Relaxed structures from a DFT study of an adlayer of NH on Al-terminated NiAl(100)

They can include metastable forms and reference structures, such as a clean host or a free molecule. Learned potentials proposed many of the starting structures, and made any amorphous part.

A slab (Al48HNNi36), relaxed in rev-vdW-DF2 with the first 48 atoms held:
86
Lattice="10.3862 0 0 -3.9947 9.5872 0 0 0 25" pbc="T T F"
Al 1.997 0.4 6
Al 5.992 1.198 6
Al -0.399 1.997 6
Al 3.595 2.796 6
Al 7.59 3.595 6
Al 1.198 4.394 6
Al 5.193 5.193 6
Al -1.198 5.992 6
Al 2.796 6.791 6
Al 6.791 7.59 6
Al 0.399 8.389 6
Al 4.394 9.188 6
Ni 0 0 7.44
Ni 3.995 0.799 7.44
Ni 7.989 1.598 7.44
Ni 1.598 2.397 7.44
Ni 5.593 3.196 7.44
Ni -0.799 3.995 7.44
Ni 3.196 4.794 7.44
Ni 7.19 5.593 7.44
Ni 0.799 6.392 7.44
Ni 4.794 7.19 7.44
Ni -1.598 7.989 7.44
Ni 2.397 8.788 7.44
Al 1.997 0.4 8.881
Al 5.992 1.198 8.881
Al -0.399 1.997 8.881
Al 3.595 2.796 8.881
Al 7.59 3.595 8.881
Al 1.198 4.394 8.881
Al 5.193 5.193 8.881
Al -1.198 5.992 8.881
Al 2.796 6.791 8.881
Al 6.791 7.59 8.881
Al 0.399 8.389 8.881
Al 4.394 9.188 8.881
Ni 0 0 10.321
Ni 3.995 0.799 10.321
Ni 7.989 1.598 10.321
Ni 1.598 2.397 10.321
Ni 5.593 3.196 10.321
Ni -0.799 3.995 10.321
Ni 3.196 4.794 10.321
Ni 7.19 5.593 10.321
Ni 0.799 6.392 10.321
Ni 4.794 7.19 10.321
Ni -1.598 7.989 10.321
Ni 2.397 8.788 10.321
Al 1.985 0.416 11.764
Al 5.978 1.169 11.794
Al -0.411 2.039 11.782
Al 3.61 2.754 11.775
Al 7.612 3.619 11.794
Al 1.205 4.385 11.771
Al 5.238 5.196 11.775
Al -1.199 5.99 11.766
Al 2.807 6.788 11.771
Al 6.771 7.595 11.764
Al 0.402 8.39 11.766
Al 4.351 9.183 11.782
Ni -1.608 7.996 13.141
Ni 10.296 0.06 13.215
Ni 7.964 1.615 13.245
Ni 5.629 3.172 13.229
Ni 3.282 4.736 13.186
Ni 0.801 6.39 13.163
Ni 1.604 2.406 13.266
Ni 4.788 7.181 13.266
Ni 3.965 0.687 13.358
Ni -0.764 4.122 13.375
Ni 7.282 5.663 13.358
Ni 2.292 8.707 13.375
Al 1.912 0.38 14.589
Al 5.987 1.191 14.637
Al -0.418 2.052 14.608
Al 3.626 2.755 14.605
Al 7.594 3.603 14.637
Al 1.296 4.418 14.614
Al 5.243 5.181 14.605
Al 2.811 6.692 14.614
Al 6.776 7.677 14.589
Al 4.337 9.184 14.608
Al -1.165 6.085 14.778
Al 0.326 8.322 14.778
N -0.489 7.25 16.047
H -0.118 7.003 16.968

A slab (Al48HNNi36), relaxed in rev-vdW-DF2 with the first 48 atoms held:
86
Lattice="10.3862 0 0 -3.9947 9.5872 0 0 0 25" pbc="T T F"
Al 1.997 0.4 6
Al 5.992 1.198 6
Al -0.399 1.997 6
Al 3.595 2.796 6
Al 7.59 3.595 6
Al 1.198 4.394 6
Al 5.193 5.193 6
Al -1.198 5.992 6
Al 2.796 6.791 6
Al 6.791 7.59 6
Al 0.399 8.389 6
Al 4.394 9.188 6
Ni 0 0 7.44
Ni 3.995 0.799 7.44
Ni 7.989 1.598 7.44
Ni 1.598 2.397 7.44
Ni 5.593 3.196 7.44
Ni -0.799 3.995 7.44
Ni 3.196 4.794 7.44
Ni 7.19 5.593 7.44
Ni 0.799 6.392 7.44
Ni 4.794 7.19 7.44
Ni -1.598 7.989 7.44
Ni 2.397 8.788 7.44
Al 1.997 0.4 8.881
Al 5.992 1.198 8.881
Al -0.399 1.997 8.881
Al 3.595 2.796 8.881
Al 7.59 3.595 8.881
Al 1.198 4.394 8.881
Al 5.193 5.193 8.881
Al -1.198 5.992 8.881
Al 2.796 6.791 8.881
Al 6.791 7.59 8.881
Al 0.399 8.389 8.881
Al 4.394 9.188 8.881
Ni 0 0 10.321
Ni 3.995 0.799 10.321
Ni 7.989 1.598 10.321
Ni 1.598 2.397 10.321
Ni 5.593 3.196 10.321
Ni -0.799 3.995 10.321
Ni 3.196 4.794 10.321
Ni 7.19 5.593 10.321
Ni 0.799 6.392 10.321
Ni 4.794 7.19 10.321
Ni -1.598 7.989 10.321
Ni 2.397 8.788 10.321
Al 6.806 7.578 11.745
Al 2.028 0.405 11.774
Al 5.972 1.175 11.817
Al -0.436 2.042 11.754
Al 3.582 2.728 11.827
Al 7.59 3.561 11.787
Al 1.219 4.378 11.761
Al 5.198 5.182 11.762
Al -1.175 6.041 11.764
Al 2.816 6.808 11.773
Al 4.334 9.195 11.769
Al 0.412 8.438 11.851
Ni 10.346 0.029 12.942
Ni 5.597 3.215 13.247
Ni -0.767 4.096 13.158
Ni 3.202 4.772 13.177
Ni 7.22 5.593 13.206
Ni 0.9 6.4 13.222
Ni 4.847 7.2 13.218
Ni -1.656 8.007 13.312
Ni 1.521 2.341 13.375
Ni 7.855 1.47 13.49
Ni 2.536 8.723 13.456
Ni 3.594 0.725 13.68
Al 5.776 1.151 14.595
Al -0.526 2.154 14.553
Al 7.589 3.636 14.604
Al 1.201 4.416 14.62
Al 5.185 5.175 14.635
Al -1.143 5.991 14.639
Al 3.56 2.876 14.662
Al 2.902 6.715 14.672
Al 6.797 7.421 14.664
Al 0.409 8.297 14.656
Al 4.735 9.159 14.723
Al 1.499 0.278 14.783
N 6.445 8.909 15.832
H 6.445 8.813 16.856

A slab (Al48HNNi36), relaxed in rev-vdW-DF2 with the first 48 atoms held:
86
Lattice="10.3862 0 0 -3.9947 9.5872 0 0 0 25" pbc="T T F"
Al 1.997 0.4 6
Al 5.992 1.198 6
Al -0.399 1.997 6
Al 3.595 2.796 6
Al 7.59 3.595 6
Al 1.198 4.394 6
Al 5.193 5.193 6
Al -1.198 5.992 6
Al 2.796 6.791 6
Al 6.791 7.59 6
Al 0.399 8.389 6
Al 4.394 9.188 6
Ni 0 0 7.44
Ni 3.995 0.799 7.44
Ni 7.989 1.598 7.44
Ni 1.598 2.397 7.44
Ni 5.593 3.196 7.44
Ni -0.799 3.995 7.44
Ni 3.196 4.794 7.44
Ni 7.19 5.593 7.44
Ni 0.799 6.392 7.44
Ni 4.794 7.19 7.44
Ni -1.598 7.989 7.44
Ni 2.397 8.788 7.44
Al 1.997 0.4 8.881
Al 5.992 1.198 8.881
Al -0.399 1.997 8.881
Al 3.595 2.796 8.881
Al 7.59 3.595 8.881
Al 1.198 4.394 8.881
Al 5.193 5.193 8.881
Al -1.198 5.992 8.881
Al 2.796 6.791 8.881
Al 6.791 7.59 8.881
Al 0.399 8.389 8.881
Al 4.394 9.188 8.881
Ni 0 0 10.321
Ni 3.995 0.799 10.321
Ni 7.989 1.598 10.321
Ni 1.598 2.397 10.321
Ni 5.593 3.196 10.321
Ni -0.799 3.995 10.321
Ni 3.196 4.794 10.321
Ni 7.19 5.593 10.321
Ni 0.799 6.392 10.321
Ni 4.794 7.19 10.321
Ni -1.598 7.989 10.321
Ni 2.397 8.788 10.321
Al 6.019 1.149 11.744
Al 3.539 2.802 11.744
Al 7.646 3.589 11.744
Al 5.166 5.243 11.744
Al 2 0.405 11.787
Al -0.383 1.99 11.809
Al 1.182 4.401 11.809
Al -1.201 5.987 11.787
Al 2.783 6.804 11.809
Al 6.787 7.586 11.787
Al 0.403 8.393 11.787
Al 4.407 9.175 11.809
Ni 5.593 3.196 12.876
Ni 4.034 0.859 13.24
Ni 7.151 5.533 13.241
Ni 7.983 1.602 13.309
Ni 3.202 4.789 13.307
Ni 0.755 6.422 13.28
Ni -1.599 7.988 13.259
Ni -3.951 9.558 13.281
Ni 1.613 2.428 13.357
Ni -0.813 3.965 13.353
Ni 4.771 7.164 13.356
Ni 2.419 8.813 13.356
Al 2.057 0.405 14.642
Al 5.967 1.338 14.603
Al 3.734 2.827 14.604
Al 7.453 3.565 14.602
Al 5.218 5.053 14.603
Al -1.257 5.985 14.642
Al 6.807 7.533 14.642
Al 0.382 8.446 14.642
Al -0.395 1.959 14.676
Al 1.194 4.435 14.676
Al 2.758 6.779 14.676
Al 4.432 9.198 14.676
N 5.589 3.197 15.658
H 5.588 3.197 16.694

A slab (Al48H4N4Ni36), relaxed in rev-vdW-DF2 with the first 48 atoms held:
92
Lattice="10.3862 0 0 -3.9947 9.5872 0 0 0 25" pbc="T T F"
Al 1.997 0.4 6
Al 5.992 1.198 6
Al -0.399 1.997 6
Al 3.595 2.796 6
Al 7.59 3.595 6
Al 1.198 4.394 6
Al 5.193 5.193 6
Al -1.198 5.992 6
Al 2.796 6.791 6
Al 6.791 7.59 6
Al 0.399 8.389 6
Al 4.394 9.188 6
Ni 0 0 7.44
Ni 3.995 0.799 7.44
Ni 7.989 1.598 7.44
Ni 1.598 2.397 7.44
Ni 5.593 3.196 7.44
Ni -0.799 3.995 7.44
Ni 3.196 4.794 7.44
Ni 7.19 5.593 7.44
Ni 0.799 6.392 7.44
Ni 4.794 7.19 7.44
Ni -1.598 7.989 7.44
Ni 2.397 8.788 7.44
Al 1.997 0.4 8.881
Al 5.992 1.198 8.881
Al -0.399 1.997 8.881
Al 3.595 2.796 8.881
Al 7.59 3.595 8.881
Al 1.198 4.394 8.881
Al 5.193 5.193 8.881
Al -1.198 5.992 8.881
Al 2.796 6.791 8.881
Al 6.791 7.59 8.881
Al 0.399 8.389 8.881
Al 4.394 9.188 8.881
Ni 0 0 10.321
Ni 3.995 0.799 10.321
Ni 7.989 1.598 10.321
Ni 1.598 2.397 10.321
Ni 5.593 3.196 10.321
Ni -0.799 3.995 10.321
Ni 3.196 4.794 10.321
Ni 7.19 5.593 10.321
Ni 0.799 6.392 10.321
Ni 4.794 7.19 10.321
Ni -1.598 7.989 10.321
Ni 2.397 8.788 10.321
Al 6.849 7.551 11.738
Al 4.355 9.214 11.74
Al 2.052 0.382 11.771
Al -0.412 2.016 11.754
Al 3.665 2.75 11.806
Al 7.559 3.621 11.806
Al 1.179 4.407 11.765
Al 5.23 5.15 11.771
Al -1.214 6.003 11.813
Al 2.775 6.795 11.753
Al 0.364 8.408 11.806
Al 5.938 1.234 11.851
Ni 1.606 2.378 13.01
Ni 3.216 4.793 13.01
Ni 4.814 7.22 13.018
Ni 6.372 9.557 13.018
Ni 8 1.627 13.103
Ni 2.374 8.767 13.103
Ni -0.759 3.984 13.232
Ni 0.824 6.358 13.232
Ni 7.105 5.545 13.368
Ni -1.587 8.087 13.369
Ni 3.995 0.874 13.706
Ni 5.523 3.165 13.707
Al 6.711 7.644 14.516
Al -1.168 5.971 14.605
Al 1.707 0.531 14.656
Al 3.304 2.99 14.679
Al 7.72 3.548 14.656
Al 4.96 5.41 14.656
Al 0.493 8.287 14.656
Al 6.3 0.993 14.776
Al 9.207 0.748 14.993
Al 3.65 7.992 14.993
Al 0.5 3.08 15.061
Al 2.143 5.545 15.061
N 7.683 0.071 15.941
N 0.364 1.359 15.912
N 2.011 3.852 15.926
N 3.679 6.332 15.912
H 0.427 1.317 16.935
H 2.095 3.795 16.947
H 3.743 6.291 16.935
H 7.678 0.074 16.968

A slab (Al48H4N4Ni36), relaxed in rev-vdW-DF2 with the first 48 atoms held:
92
Lattice="10.3862 0 0 -3.9947 9.5872 0 0 0 25" pbc="T T F"
Al 1.997 0.4 6
Al 5.992 1.198 6
Al -0.399 1.997 6
Al 3.595 2.796 6
Al 7.59 3.595 6
Al 1.198 4.394 6
Al 5.193 5.193 6
Al -1.198 5.992 6
Al 2.796 6.791 6
Al 6.791 7.59 6
Al 0.399 8.389 6
Al 4.394 9.188 6
Ni 0 0 7.44
Ni 3.995 0.799 7.44
Ni 7.989 1.598 7.44
Ni 1.598 2.397 7.44
Ni 5.593 3.196 7.44
Ni -0.799 3.995 7.44
Ni 3.196 4.794 7.44
Ni 7.19 5.593 7.44
Ni 0.799 6.392 7.44
Ni 4.794 7.19 7.44
Ni -1.598 7.989 7.44
Ni 2.397 8.788 7.44
Al 1.997 0.4 8.881
Al 5.992 1.198 8.881
Al -0.399 1.997 8.881
Al 3.595 2.796 8.881
Al 7.59 3.595 8.881
Al 1.198 4.394 8.881
Al 5.193 5.193 8.881
Al -1.198 5.992 8.881
Al 2.796 6.791 8.881
Al 6.791 7.59 8.881
Al 0.399 8.389 8.881
Al 4.394 9.188 8.881
Ni 0 0 10.321
Ni 3.995 0.799 10.321
Ni 7.989 1.598 10.321
Ni 1.598 2.397 10.321
Ni 5.593 3.196 10.321
Ni -0.799 3.995 10.321
Ni 3.196 4.794 10.321
Ni 7.19 5.593 10.321
Ni 0.799 6.392 10.321
Ni 4.794 7.19 10.321
Ni -1.598 7.989 10.321
Ni 2.397 8.788 10.321
Al -0.463 2.04 11.747
Al 1.135 4.437 11.747
Al 2.733 6.833 11.747
Al 4.33 9.23 11.747
Al 2.045 0.367 11.771
Al 6.015 1.183 11.845
Al 3.643 2.764 11.772
Al 7.613 3.58 11.844
Al 5.241 5.161 11.772
Al -1.175 5.977 11.845
Al 6.839 7.558 11.771
Al 0.423 8.373 11.844
Ni 10.365 0.014 12.948
Ni 1.577 2.411 12.948
Ni 3.175 4.808 12.948
Ni 4.772 7.205 12.948
Ni 3.982 0.807 13.264
Ni 5.581 3.204 13.264
Ni 7.179 5.601 13.264
Ni -1.61 7.998 13.264
Ni 8.063 1.548 13.494
Ni -0.724 3.945 13.493
Ni 0.874 6.341 13.493
Ni 2.471 8.739 13.493
Al -0.154 1.834 14.595
Al 1.444 4.231 14.595
Al 3.041 6.628 14.595
Al 4.639 9.024 14.595
Al 5.921 1.245 14.684
Al 7.52 3.642 14.684
Al -1.269 6.039 14.684
Al 0.329 8.435 14.684
Al 2.638 1.703 15.013
Al 4.236 4.1 15.013
Al 5.834 6.497 15.012
Al -2.955 8.894 15.013
N 1.108 0.992 15.869
N 2.706 3.389 15.869
N 4.304 5.786 15.869
N 5.902 8.182 15.869
H 1.023 1.049 16.889
H 2.621 3.446 16.889
H 4.22 5.842 16.889
H 5.817 8.239 16.889

A slab (Al48H6N6Ni36), relaxed in rev-vdW-DF2 with the first 48 atoms held:
96
Lattice="10.3862 0 0 -3.9947 9.5872 0 0 0 25" pbc="T T F"
Al 1.997 0.4 6
Al 5.992 1.198 6
Al -0.399 1.997 6
Al 3.595 2.796 6
Al 7.59 3.595 6
Al 1.198 4.394 6
Al 5.193 5.193 6
Al -1.198 5.992 6
Al 2.796 6.791 6
Al 6.791 7.59 6
Al 0.399 8.389 6
Al 4.394 9.188 6
Ni 0 0 7.44
Ni 3.995 0.799 7.44
Ni 7.989 1.598 7.44
Ni 1.598 2.397 7.44
Ni 5.593 3.196 7.44
Ni -0.799 3.995 7.44
Ni 3.196 4.794 7.44
Ni 7.19 5.593 7.44
Ni 0.799 6.392 7.44
Ni 4.794 7.19 7.44
Ni -1.598 7.989 7.44
Ni 2.397 8.788 7.44
Al 1.997 0.4 8.881
Al 5.992 1.198 8.881
Al -0.399 1.997 8.881
Al 3.595 2.796 8.881
Al 7.59 3.595 8.881
Al 1.198 4.394 8.881
Al 5.193 5.193 8.881
Al -1.198 5.992 8.881
Al 2.796 6.791 8.881
Al 6.791 7.59 8.881
Al 0.399 8.389 8.881
Al 4.394 9.188 8.881
Ni 0 0 10.321
Ni 3.995 0.799 10.321
Ni 7.989 1.598 10.321
Ni 1.598 2.397 10.321
Ni 5.593 3.196 10.321
Ni -0.799 3.995 10.321
Ni 3.196 4.794 10.321
Ni 7.19 5.593 10.321
Ni 0.799 6.392 10.321
Ni 4.794 7.19 10.321
Ni -1.598 7.989 10.321
Ni 2.397 8.788 10.321
Al 2.007 0.356 11.743
Al 3.639 2.804 11.743
Al 5.203 5.15 11.743
Al 6.834 7.597 11.743
Al 6.039 1.183 11.844
Al -0.46 2.045 11.77
Al 7.622 3.558 11.844
Al 1.131 4.432 11.771
Al -1.152 5.977 11.845
Al 2.736 6.838 11.77
Al 0.431 8.351 11.844
Al 4.327 9.225 11.77
Ni 10.339 0.031 12.951
Ni 3.954 0.826 13.024
Ni 1.622 2.38 12.985
Ni 3.149 4.824 12.951
Ni 7.148 5.621 13.024
Ni 4.817 7.174 12.985
Ni 5.6 3.191 13.298
Ni -1.591 7.984 13.298
Ni -0.726 3.946 13.486
Ni 2.469 8.74 13.486
Ni 8.025 1.575 13.713
Ni 0.833 6.368 13.713
Al -0.113 1.835 14.628
Al 1.459 4.192 14.628
Al 3.082 6.629 14.628
Al 4.654 8.986 14.628
Al 5.816 1.244 14.722
Al 7.479 3.74 14.723
Al -1.375 6.038 14.723
Al 0.289 8.534 14.722
Al 4.223 4.108 14.968
Al -2.968 8.902 14.968
Al 2.84 1.569 15.184
Al 6.034 6.363 15.183
N 4.384 0.539 15.894
N 1.166 0.966 15.868
N 2.753 3.345 15.868
N 7.579 5.333 15.893
N 4.361 5.759 15.867
N 5.948 8.14 15.867
H 4.519 0.448 16.912
H 1.038 0.974 16.887
H 2.696 3.46 16.887
H 7.712 5.244 16.911
H 4.234 5.768 16.886
H 5.891 8.254 16.886

A slab (Al48H6N6Ni36), relaxed in rev-vdW-DF2 with the first 48 atoms held:
96
Lattice="10.3862 0 0 -3.9947 9.5872 0 0 0 25" pbc="T T F"
Al 1.997 0.4 6
Al 5.992 1.198 6
Al -0.399 1.997 6
Al 3.595 2.796 6
Al 7.59 3.595 6
Al 1.198 4.394 6
Al 5.193 5.193 6
Al -1.198 5.992 6
Al 2.796 6.791 6
Al 6.791 7.59 6
Al 0.399 8.389 6
Al 4.394 9.188 6
Ni 0 0 7.44
Ni 3.995 0.799 7.44
Ni 7.989 1.598 7.44
Ni 1.598 2.397 7.44
Ni 5.593 3.196 7.44
Ni -0.799 3.995 7.44
Ni 3.196 4.794 7.44
Ni 7.19 5.593 7.44
Ni 0.799 6.392 7.44
Ni 4.794 7.19 7.44
Ni -1.598 7.989 7.44
Ni 2.397 8.788 7.44
Al 1.997 0.4 8.881
Al 5.992 1.198 8.881
Al -0.399 1.997 8.881
Al 3.595 2.796 8.881
Al 7.59 3.595 8.881
Al 1.198 4.394 8.881
Al 5.193 5.193 8.881
Al -1.198 5.992 8.881
Al 2.796 6.791 8.881
Al 6.791 7.59 8.881
Al 0.399 8.389 8.881
Al 4.394 9.188 8.881
Ni 0 0 10.321
Ni 3.995 0.799 10.321
Ni 7.989 1.598 10.321
Ni 1.598 2.397 10.321
Ni 5.593 3.196 10.321
Ni -0.799 3.995 10.321
Ni 3.196 4.794 10.321
Ni 7.19 5.593 10.321
Ni 0.799 6.392 10.321
Ni 4.794 7.19 10.321
Ni -1.598 7.989 10.321
Ni 2.397 8.788 10.321
Al -1.198 6.018 11.647
Al 1.945 0.403 11.719
Al -0.363 1.986 11.706
Al 3.558 2.815 11.749
Al 0.437 8.339 11.723
Al 6.034 1.21 11.766
Al 1.285 4.369 11.759
Al 4.395 9.143 11.811
Al 5.117 5.225 11.874
Al 2.809 6.728 11.883
Al 6.778 7.53 11.906
Al 7.518 3.798 11.966
Ni 3.994 0.738 13.005
Ni -0.702 3.982 13.012
Ni -1.501 8.14 13.032
Ni 8.091 1.722 13.06
Ni 5.475 3.103 13.115
Ni 0.665 6.249 13.113
Ni 2.334 8.792 13.071
Ni 1.617 2.284 13.208
Ni 10.292 0.015 13.336
Ni -2.315 5.909 13.678
Ni 4.618 7.321 13.714
Ni 3.511 4.995 13.923
Al -0.374 2.088 14.58
Al 3.653 2.69 14.621
Al 1.234 4.296 14.625
Al 5.919 5.051 14.601
Al 2.303 6.978 14.73
Al 6.822 7.682 14.723
Al 4.073 9.462 14.665
Al 2.164 0.347 14.783
Al 6.812 2.377 14.942
Al 5.07 0.023 15.192
Al -0.821 7.212 15.194
Al -1.623 4.577 15.425
N 3.621 1.193 15.844
N 6.745 0.721 15.89
N -0.102 3.511 15.913
N 0.916 7.805 15.888
N -2.234 8.4 15.924
N 7.017 3.963 15.96
H 6.844 0.743 16.913
H 3.488 1.297 16.861
H 0.144 3.326 16.894
H 1.009 7.727 16.912
H -2.383 8.534 16.933
H 6.753 3.936 16.953

A slab (Al48H8N8Ni36), relaxed in rev-vdW-DF2 with the first 48 atoms held:
100
Lattice="10.3862 0 0 -3.9947 9.5872 0 0 0 25" pbc="T T F"
Al 1.997 0.4 6
Al 5.992 1.198 6
Al -0.399 1.997 6
Al 3.595 2.796 6
Al 7.59 3.595 6
Al 1.198 4.394 6
Al 5.193 5.193 6
Al -1.198 5.992 6
Al 2.796 6.791 6
Al 6.791 7.59 6
Al 0.399 8.389 6
Al 4.394 9.188 6
Ni 0 0 7.44
Ni 3.995 0.799 7.44
Ni 7.989 1.598 7.44
Ni 1.598 2.397 7.44
Ni 5.593 3.196 7.44
Ni -0.799 3.995 7.44
Ni 3.196 4.794 7.44
Ni 7.19 5.593 7.44
Ni 0.799 6.392 7.44
Ni 4.794 7.19 7.44
Ni -1.598 7.989 7.44
Ni 2.397 8.788 7.44
Al 1.997 0.4 8.881
Al 5.992 1.198 8.881
Al -0.399 1.997 8.881
Al 3.595 2.796 8.881
Al 7.59 3.595 8.881
Al 1.198 4.394 8.881
Al 5.193 5.193 8.881
Al -1.198 5.992 8.881
Al 2.796 6.791 8.881
Al 6.791 7.59 8.881
Al 0.399 8.389 8.881
Al 4.394 9.188 8.881
Ni 0 0 10.321
Ni 3.995 0.799 10.321
Ni 7.989 1.598 10.321
Ni 1.598 2.397 10.321
Ni 5.593 3.196 10.321
Ni -0.799 3.995 10.321
Ni 3.196 4.794 10.321
Ni 7.19 5.593 10.321
Ni 0.799 6.392 10.321
Ni 4.794 7.19 10.321
Ni -1.598 7.989 10.321
Ni 2.397 8.788 10.321
Al -0.405 2.001 11.711
Al 1.193 4.398 11.711
Al 2.791 6.794 11.711
Al 4.389 9.191 11.711
Al 2.05 0.365 11.793
Al 3.648 2.761 11.793
Al 5.246 5.158 11.793
Al 6.843 7.555 11.793
Al 5.945 1.23 11.865
Al 7.543 3.626 11.865
Al -1.245 6.023 11.865
Al 0.353 8.42 11.865
Ni 10.37 0.011 13.002
Ni 1.582 2.407 13.002
Ni 3.18 4.804 13.002
Ni 4.778 7.201 13.002
Ni 8.043 1.562 13.053
Ni -0.746 3.959 13.053
Ni 0.852 6.356 13.053
Ni 2.45 8.753 13.053
Ni 3.974 0.813 13.603
Ni 5.572 3.209 13.603
Ni 7.17 5.606 13.603
Ni -1.618 8.003 13.603
Al 1.736 0.574 14.636
Al 3.334 2.971 14.636
Al 4.932 5.367 14.636
Al 6.53 7.764 14.636
Al 6.22 1.046 14.847
Al 7.818 3.443 14.847
Al -0.97 5.84 14.847
Al 0.628 8.236 14.847
Al 9.222 0.776 15.17
Al 0.434 3.173 15.169
Al 2.031 5.57 15.17
Al 3.629 7.967 15.17
N 7.685 1.801 15.849
N -1.103 4.197 15.848
N 0.495 6.594 15.849
N 2.093 8.991 15.848
N 0.473 1.416 15.881
N 2.071 3.812 15.881
N 3.669 6.209 15.881
N 5.267 8.606 15.881
H 0.581 1.344 16.901
H 7.603 1.855 16.877
H 2.179 3.741 16.901
H -1.185 4.252 16.877
H 3.777 6.137 16.901
H 0.413 6.649 16.878
H 5.375 8.534 16.901
H 2.011 9.046 16.877

A slab (Al48H8N8Ni36), relaxed in rev-vdW-DF2 with the first 48 atoms held:
100
Lattice="10.3862 0 0 -3.9947 9.5872 0 0 0 25" pbc="T T F"
Al 1.997 0.4 6
Al 5.992 1.198 6
Al -0.399 1.997 6
Al 3.595 2.796 6
Al 7.59 3.595 6
Al 1.198 4.394 6
Al 5.193 5.193 6
Al -1.198 5.992 6
Al 2.796 6.791 6
Al 6.791 7.59 6
Al 0.399 8.389 6
Al 4.394 9.188 6
Ni 0 0 7.44
Ni 3.995 0.799 7.44
Ni 7.989 1.598 7.44
Ni 1.598 2.397 7.44
Ni 5.593 3.196 7.44
Ni -0.799 3.995 7.44
Ni 3.196 4.794 7.44
Ni 7.19 5.593 7.44
Ni 0.799 6.392 7.44
Ni 4.794 7.19 7.44
Ni -1.598 7.989 7.44
Ni 2.397 8.788 7.44
Al 1.997 0.4 8.881
Al 5.992 1.198 8.881
Al -0.399 1.997 8.881
Al 3.595 2.796 8.881
Al 7.59 3.595 8.881
Al 1.198 4.394 8.881
Al 5.193 5.193 8.881
Al -1.198 5.992 8.881
Al 2.796 6.791 8.881
Al 6.791 7.59 8.881
Al 0.399 8.389 8.881
Al 4.394 9.188 8.881
Ni 0 0 10.321
Ni 3.995 0.799 10.321
Ni 7.989 1.598 10.321
Ni 1.598 2.397 10.321
Ni 5.593 3.196 10.321
Ni -0.799 3.995 10.321
Ni 3.196 4.794 10.321
Ni 7.19 5.593 10.321
Ni 0.799 6.392 10.321
Ni 4.794 7.19 10.321
Ni -1.598 7.989 10.321
Ni 2.397 8.788 10.321
Al -0.421 1.983 11.746
Al 3.654 2.836 11.745
Al 1.203 4.395 11.715
Al 2.76 6.799 11.681
Al 2.07 0.352 11.776
Al 6.002 1.232 11.817
Al 5.248 5.149 11.8
Al 6.83 7.509 11.776
Al 4.363 9.22 11.762
Al 7.562 3.618 11.864
Al -1.253 6.003 11.859
Al 0.311 8.416 11.881
Ni -3.931 9.524 12.948
Ni 1.619 2.366 13.004
Ni 3.163 4.855 13.004
Ni 4.701 7.199 12.983
Ni -0.692 3.965 13.056
Ni 0.831 6.372 13.069
Ni 2.35 8.707 13.068
Ni 4.044 1.02 13.256
Ni 8.039 1.579 13.266
Ni 7.114 5.569 13.586
Ni -1.734 7.784 13.584
Ni 5.56 3.289 13.726
Al 1.773 0.592 14.65
Al 3.314 3.024 14.604
Al 6.423 7.697 14.574
Al 6.135 1.072 14.663
Al 7.769 3.462 14.727
Al 4.869 5.412 14.662
Al -0.978 5.727 14.841
Al 9.39 0.65 14.952
Al 0.573 8.258 15.014
Al 0.373 3.158 15.205
Al 2.023 5.549 15.17
Al 3.569 8.025 15.193
N -1.163 8.866 15.425
N 0.462 1.396 15.866
N 2.04 3.792 15.882
N -1.226 4.075 15.912
N 3.614 6.258 15.911
N 0.49 6.509 15.86
N 5.257 8.597 15.871
N 2.092 9.151 15.891
H -1.527 8.425 16.283
H 0.528 1.275 16.883
H 2.173 3.716 16.899
H -1.357 4.152 16.932
H 3.719 6.183 16.931
H 0.413 6.502 16.893
H 5.388 8.584 16.889
H 2.029 9.294 16.913
